Relaxed structures: Fm-3m Li2Te(110) on Fm-3m Mg2Sn(110)

1 cell of Li2Te(110) on 1 of Mg2Sn(110), with [1-10] along [1-10]; the film is strained by +3.9% and +3.9% in the plane and −1.8% along its normal. The learned potential PET-MAD placed the film on the substrate, for up to three pairs of terminations. DFT then relaxed up to 6 Å on each side of the interface, with the rest of the substrate held and the rest of the film rigid, and the same atoms of each slab alone.

The interface (16 Li, 20 Mg, 10 Sn and 8 Te atoms), relaxed in r2SCAN+rVV10:
54
Lattice="4.7641 0 0 0 6.7374 0 0 0 53.76" pbc="T T F"
Sn 2.385 3.37 7.114
Mg 0.003 1.825 7.399
Mg 0.003 4.908 7.4
Sn 4.763 0 9.61
Mg 2.383 1.732 9.582
Mg 2.385 5.004 9.58
Mg 0 1.684 12.005
Sn 2.382 3.369 12.005
Mg 0 5.053 12.005
Sn 0 0 14.388
Mg 2.382 1.684 14.388
Mg 2.382 5.053 14.388
Mg 0 1.684 16.77
Sn 2.382 3.369 16.77
Mg 0 5.053 16.77
Sn 0 0 19.152
Mg 2.382 1.684 19.152
Mg 2.382 5.053 19.152
Mg 0 1.684 21.534
Sn 2.382 3.369 21.534
Mg 0 5.053 21.534
Sn 0 0 23.916
Mg 2.382 1.684 23.916
Mg 2.382 5.053 23.916
Mg 0.002 1.671 26.3
Sn 2.384 3.37 26.313
Mg 0.002 5.069 26.301
Mg 2.385 1.624 28.609
Mg 2.386 5.119 28.608
Sn 0.004 0.002 28.698
Li 0.005 1.665 30.967
Te 2.386 3.37 31.017
Li 0.007 5.073 30.965
Te 0.005 0 33.278
Li 2.389 1.633 33.269
Li 2.39 5.105 33.268
Li 0.007 1.708 35.508
Te 2.387 3.368 35.507
Li 0.003 5.029 35.505
Te 0.005 0 37.759
Li 2.385 1.661 37.757
Li 2.389 5.076 37.76
Li 0.007 1.708 40.012
Te 2.387 3.368 40.011
Li 0.003 5.029 40.009
Te 0.005 0 42.264
Li 2.385 1.661 42.262
Li 2.389 5.076 42.265
Li 0.009 1.695 44.513
Te 2.391 3.369 44.541
Li 0.006 5.043 44.512
Li 2.395 1.422 46.523
Li 2.397 5.312 46.528
Te 0.015 0 46.703

The strained slab of Fm-3m Li2Te(110) alone (16 Li and 8 Te atoms), relaxed in r2SCAN+rVV10:
24
Lattice="4.7641 0 0 0 6.7374 0 0 0 28.8" pbc="T T F"
Te 2.396 3.368 6.583
Li 0.015 1.943 6.757
Li 0.012 4.791 6.762
Te 0.006 0 8.744
Li 2.389 1.675 8.774
Li 2.391 5.064 8.772
Li 0.005 1.707 11.023
Te 2.386 3.368 11.022
Li 0.001 5.029 11.02
Li 2.383 1.66 13.272
Li 2.388 5.076 13.275
Te 0.004 6.737 13.274
Li 0.005 1.707 15.527
Te 2.386 3.368 15.526
Li 0.001 5.029 15.525
Li 2.383 1.66 17.777
Li 2.388 5.076 17.78
Te 0.004 6.737 17.779
Li 0.008 1.694 20.028
Li 0.005 5.042 20.027
Te 2.389 3.368 20.056
Li 2.394 1.421 22.038
Li 2.396 5.311 22.043
Te 0.013 6.737 22.218
